Relaxed surfaces of CrFe3 (Pm-3m)

Miller indices refer to the conventional cell with roughly a = 3.5 Å. A slab's termination, or an adsorbate's site, needn't be the most stable one. Unless it was free, the lattice is the bulk crystal's, which may come from another functional.

A (111) slab (5 Cr and 15 Fe atoms, net moment 20.8 μB), relaxed in r2SCAN:
20
Lattice="5.1315 0 0 2.5657 4.444 0 0 0 22.6597" pbc="T T F"
Cr 0 0 7.027
Fe 2.566 0.008 7.102
Fe 1.29 2.218 7.102
Fe 3.842 2.218 7.102
Fe 1.27 0.733 9.243
Fe 3.862 0.733 9.243
Fe 2.566 2.978 9.243
Cr 5.131 2.963 9.177
Cr 2.566 1.481 11.33
Fe 5.131 1.481 11.33
Fe 3.849 3.703 11.33
Fe 6.414 3.703 11.33
Fe 3.862 2.229 13.417
Fe 6.401 2.229 13.417
Fe 5.131 4.429 13.417
Cr 0 0 13.483
Fe 1.29 0.745 15.558
Fe 3.842 0.745 15.558
Fe 2.566 2.955 15.558
Cr 5.131 2.963 15.633

A (100) slab (3 Cr and 9 Fe atoms, net moment 11.6 μB), relaxed in r2SCAN with the first 4 atoms held:
12
Lattice="3.6285 0 0 0 3.6285 0 0 0 23.3513" pbc="T T F"
Fe 1.814 0 10.769
Fe 0 1.814 10.769
Cr 0 0 12.583
Fe 1.814 1.814 12.583
Fe 1.814 0 7.087
Fe 0 1.814 7.087
Cr 0 0 8.944
Fe 1.814 1.814 8.943
Fe 1.814 0 14.38
Fe 0 1.814 14.38
Fe 1.814 1.814 15.955
Cr 0 0 16.388

A (110) slab (4 Cr and 12 Fe atoms, net moment 17.1 μB), relaxed in r2SCAN with the first 8 atoms held:
16
Lattice="3.6285 0 0 0 5.1315 0 0 0 23.2601" pbc="T T F"
Fe 1.814 1.283 9.706
Fe 1.814 3.849 9.706
Cr 0 0 10.989
Fe 0 2.566 10.989
Fe 1.814 1.283 12.271
Fe 1.814 3.849 12.271
Fe 0 0 13.554
Cr 0 2.566 13.554
Fe 1.814 1.238 7.275
Fe 1.814 3.894 7.275
Cr 0 2.566 8.305
Fe 0 0 8.473
Fe 1.814 1.259 14.9
Fe 1.814 3.873 14.9
Fe 0 2.566 15.994
Cr 0 0 16.233

A (221) slab (18 Cr and 54 Fe atoms, net moment 75.8 μB), relaxed in r2SCAN:
72
Lattice="5.1315 0 0 0 15.3945 0 0 0 25.1655" pbc="T T F"
Fe 1.229 1.238 7.204
Fe 3.902 1.238 7.204
Cr 2.566 14.455 7.518
Fe 0 14.401 7.662
Cr 0 7.094 7.754
Fe 2.566 7.211 7.917
Fe 1.296 12.336 8.226
Fe 3.835 12.336 8.226
Fe 1.247 4.896 8.455
Fe 3.884 4.896 8.455
Cr 2.566 2.707 8.713
Cr 0 10.211 8.792
Fe 0 2.665 8.907
Fe 2.566 10.267 8.927
Fe 1.307 0.407 9.423
Fe 3.825 0.407 9.423
Fe 1.276 8.258 9.682
Fe 3.855 8.258 9.682
Cr 0 13.629 10.03
Fe 2.566 13.636 10.068
Cr 2.566 6.132 10.233
Fe 0 6.203 10.281
Fe 1.287 3.914 10.714
Fe 3.845 3.914 10.714
Fe 1.268 11.538 10.749
Fe 3.864 11.538 10.749
Cr 0 1.683 11.234
Fe 2.566 1.694 11.185
Fe 0 9.491 11.465
Cr 2.566 9.46 11.488
Fe 1.276 14.933 11.854
Fe 3.855 14.933 11.854
Fe 1.292 7.331 12.152
Fe 3.84 7.331 12.152
Cr 0 5.131 12.583
Fe 2.566 5.131 12.583
Fe 0 12.829 12.583
Cr 2.566 12.829 12.583
Fe 1.292 2.932 13.013
Fe 3.84 2.932 13.013
Fe 1.276 10.725 13.311
Fe 3.855 10.725 13.311
Fe 0 0.772 13.701
Cr 2.566 0.803 13.677
Cr 0 8.58 13.932
Fe 2.566 8.568 13.981
Fe 1.268 14.119 14.416
Fe 3.864 14.119 14.416
Fe 1.287 6.349 14.452
Fe 3.845 6.349 14.452
Fe 0 4.06 14.885
Cr 2.566 4.131 14.933
Cr 0 12.029 15.136
Fe 2.566 12.022 15.097
Fe 1.276 2.005 15.484
Fe 3.855 2.005 15.484
Fe 1.307 9.856 15.743
Fe 3.825 9.856 15.743
Fe 2.566 15.39 16.238
Fe 0 7.598 16.258
Cr 0 0.051 16.373
Cr 2.566 7.556 16.452
Fe 1.247 5.367 16.71
Fe 3.884 5.367 16.71
Fe 1.296 13.322 16.939
Fe 3.835 13.322 16.939
Fe 2.566 3.052 17.249
Cr 0 3.169 17.412
Fe 0 11.256 17.503
Cr 2.566 11.202 17.647
Fe 1.229 9.025 17.961
Fe 3.902 9.025 17.961
